Relaxed structures from a DFT study of the aqueous cleavage of the Si-N bond of Si(OH)3-NH2 (a cluster model of silicon nitride) by F⁻; 4 further explicit waters

They can include metastable forms and fragments. Learned potentials proposed many of the starting structures.

The reactants' complex (1 F, 13 H, 1 N, 7 O and 1 Si atoms, charge -1, singlet), relaxed in B3LYP-D4 in a continuum of water:
23
pbc="F F F"
O 0.492 -1.626 -1.209
Si 0.845 -1.849 0.363
O 1.435 -3.384 0.527
O -0.435 -1.877 1.375
N 1.935 -0.603 0.855
F -0.598 0.457 -2.125
O 0.225 2.772 -1.337
O 0.541 1.862 1.262
O -1.788 0.425 1.602
O -2.894 0.508 -0.93
H 0.075 -0.769 -1.549
H 2.23 -3.614 0.025
H -0.961 -1.035 1.487
H 2.681 -0.366 0.198
H 2.342 -0.694 1.788
H 1.067 2.969 -1.773
H -0.06 1.883 -1.697
H 0.46 2.26 0.363
H 1.055 1.028 1.11
H -1.014 1.036 1.514
H -2.243 0.474 0.726
H -3.357 -0.318 -1.135
H -2.035 0.461 -1.44

The products' complex (1 F, 13 H, 1 N, 7 O and 1 Si atoms, charge -1, singlet), relaxed in B3LYP-D4 in a continuum of water:
23
pbc="F F F"
O -0.334 -0.035 0.149
Si 0.941 0.06 1.09
O 1.17 1.509 1.83
O 2.362 -0.319 0.389
N 2.142 -1.427 -2.038
F 0.754 -1.008 2.325
O -0.216 0.696 -2.418
O -1.11 -2.445 -0.699
O -1.154 2.609 2.761
O -2.513 1.265 0.82
H 1.404 -0.877 -2.49
H 0.363 1.933 2.219
H 2.315 -0.766 -0.53
H 2.963 -1.397 -2.646
H 1.822 -2.398 -2.017
H -1.088 0.473 -2.775
H -0.264 0.44 -1.453
H -0.738 -2.523 -1.589
H -0.809 -1.547 -0.38
H -1.757 2.145 2.124
H -1.396 2.265 3.634
H -1.703 0.728 0.551
H -3.155 0.616 1.144

An intermediate (1 F, 13 H, 1 N, 7 O and 1 Si atoms, charge -1, singlet), relaxed in B3LYP-D4 in a continuum of water:
23
pbc="F F F"
O -0.1 0.509 -0.719
Si -0.596 0.759 0.794
O 0.475 0.535 2.09
O -2.231 0.958 1.152
N -0.983 -1.202 1.03
F -0.331 2.471 0.832
O 2.47 -1.378 1.53
O 0.784 2.457 -2.218
O -1.746 -0.748 -2.358
O 1.777 -1.256 -1.176
H -1.341 -1.44 1.959
H 0.898 1.36 2.369
H -2.495 1.889 1.186
H -0.145 -1.767 0.877
H -1.679 -1.516 0.349
H 1.818 -0.709 1.83
H 2.302 -1.425 0.56
H 0.751 3.266 -1.689
H 0.433 1.735 -1.602
H -1.307 -1.587 -2.557
H -1.118 -0.275 -1.73
H 1.036 -0.585 -1.011
H 1.328 -2.052 -1.496

An intermediate (1 F, 13 H, 1 N, 7 O and 1 Si atoms, charge -1, singlet), relaxed in B3LYP-D4 in a continuum of water:
23
pbc="F F F"
O 1.446 0.965 -1.464
Si 0.372 1.43 -0.172
O 1.273 0.562 0.978
O 0.76 3.063 -0.339
N -0.979 0.653 -0.972
F -0.767 1.883 1.149
O -1.486 -1.799 0.224
O 1.692 -1.693 -2.084
O 1.225 -2.22 0.684
O -2.103 -0.155 2.443
H 2.358 1.257 -1.331
H 0.939 0.674 1.88
H 0.306 3.626 0.304
H -1.899 1.047 -0.785
H -1.3 -0.95 -0.283
H -0.875 0.498 -1.974
H -2.101 -2.307 -0.326
H 1.587 -2.058 -1.181
H 1.596 -0.721 -1.926
H 1.354 -1.253 0.823
H 0.253 -2.281 0.554
H -1.992 -0.845 1.755
H -1.661 0.624 2.045

An intermediate (1 F, 13 H, 1 N, 7 O and 1 Si atoms, charge -1, singlet), relaxed in B3LYP-D4 in a continuum of water:
23
pbc="F F F"
O 0.089 -0.358 -2.445
Si 0.798 0.744 -1.38
O -0.156 1.65 -0.397
O 2.468 0.771 -1.214
N 0.853 -0.754 -0.107
F 0.833 1.96 -2.591
O -0.883 0.828 1.937
O -2.321 -1.574 -1.592
O 1.549 0.284 2.658
O -2.17 -1.258 1.157
H -0.085 0.019 -3.321
H -0.447 1.324 0.527
H 2.9 1.437 -1.768
H 1.401 -1.535 -0.479
H 1.28 -0.483 0.792
H -1.397 1.486 2.425
H -1.689 -0.427 1.52
H -1.492 -1.169 -1.922
H -0.078 -1.121 0.115
H 2.077 1.087 2.546
H 0.592 0.563 2.458
H -2.266 -1.476 -0.613
H -1.856 -2 1.693
